Relaxed surfaces of NbO2 (P42/mnm)

Miller indices refer to the conventional cell with roughly a = 4.9 Å, c = 2.9 Å. A slab's termination, or an adsorbate's site, needn't be the most stable one. Unless it was free, the lattice is the bulk crystal's, which may come from another functional.

A (110) slab (6 Nb and 12 O atoms), relaxed in RPBE:
18
Lattice="2.9279 0 0 0 7.0688 0 0 0 24.8353" pbc="T T F"
O 0 0 7.55
O 1.464 2.107 8.651
O 1.464 4.962 8.651
Nb 1.464 0 8.76
Nb 0 3.534 9.006
O 0 0 10.277
O 0 3.534 10.886
Nb 0 0 12.418
O 1.464 1.501 12.418
Nb 1.464 3.534 12.418
O 1.464 5.567 12.418
O 0 3.534 13.95
O 0 0 14.558
Nb 0 3.534 15.829
Nb 1.464 0 16.075
O 1.464 2.107 16.184
O 1.464 4.962 16.184
O 0 0 17.285

A (110) slab with N added as an adsorbate (1 N, 12 Nb and 24 O atoms), relaxed in RPBE with the first 24 atoms held:
37
Lattice="5.8558 0 0 0 7.0688 0 0 0 24.8353" pbc="T T F"
O 0 0 6.3
O 2.928 0 6.3
O 1.464 2.107 7.401
O 4.392 2.107 7.401
O 1.464 4.962 7.401
O 4.392 4.962 7.401
Nb 1.464 0 7.51
Nb 4.392 0 7.51
Nb 0 3.534 7.756
Nb 2.928 3.534 7.756
O 0 0 9.027
O 2.928 0 9.027
O 0 3.534 9.636
O 2.928 3.534 9.636
Nb 0 0 11.168
Nb 2.928 0 11.168
O 1.464 1.501 11.168
O 4.392 1.501 11.168
Nb 1.464 3.534 11.168
Nb 4.392 3.534 11.168
O 1.464 5.567 11.168
O 4.392 5.567 11.168
O 0 3.534 12.7
O 2.928 3.534 12.7
O 3.117 0 13.203
O 5.667 0 13.203
O 1.464 1.954 14.205
O 1.464 5.115 14.205
Nb 1.464 0 14.374
Nb 0.087 3.534 14.749
Nb 2.841 3.534 14.749
Nb 4.392 0 14.882
O 4.392 2.169 14.96
O 4.392 4.9 14.96
O 0.104 0 15.861
O 2.824 0 15.861
N 1.464 3.534 16.08

A (110) slab (12 Nb and 24 O atoms), relaxed in RPBE with the first 24 atoms held:
36
Lattice="5.8558 0 0 0 7.0688 0 0 0 24.8353" pbc="T T F"
O 0 0 6.3
O 2.928 0 6.3
O 1.464 2.107 7.401
O 4.392 2.107 7.401
O 1.464 4.962 7.401
O 4.392 4.962 7.401
Nb 1.464 0 7.51
Nb 4.392 0 7.51
Nb 0 3.534 7.756
Nb 2.928 3.534 7.756
O 0 0 9.027
O 2.928 0 9.027
O 0 3.534 9.636
O 2.928 3.534 9.636
Nb 0 0 11.168
Nb 2.928 0 11.168
O 1.464 1.501 11.168
O 4.392 1.501 11.168
Nb 1.464 3.534 11.168
Nb 4.392 3.534 11.168
O 1.464 5.567 11.168
O 4.392 5.567 11.168
O 0 3.534 12.7
O 2.928 3.534 12.7
O 0.006 0 13.33
O 2.922 0 13.33
Nb 0.071 3.534 14.578
Nb 2.857 3.534 14.578
Nb 4.392 0 14.775
Nb 1.464 0 14.898
O 4.392 2.138 14.896
O 4.392 4.931 14.896
O 1.464 2.072 14.969
O 1.464 4.997 14.969
O 2.956 0 16.05
O 5.828 0 16.05
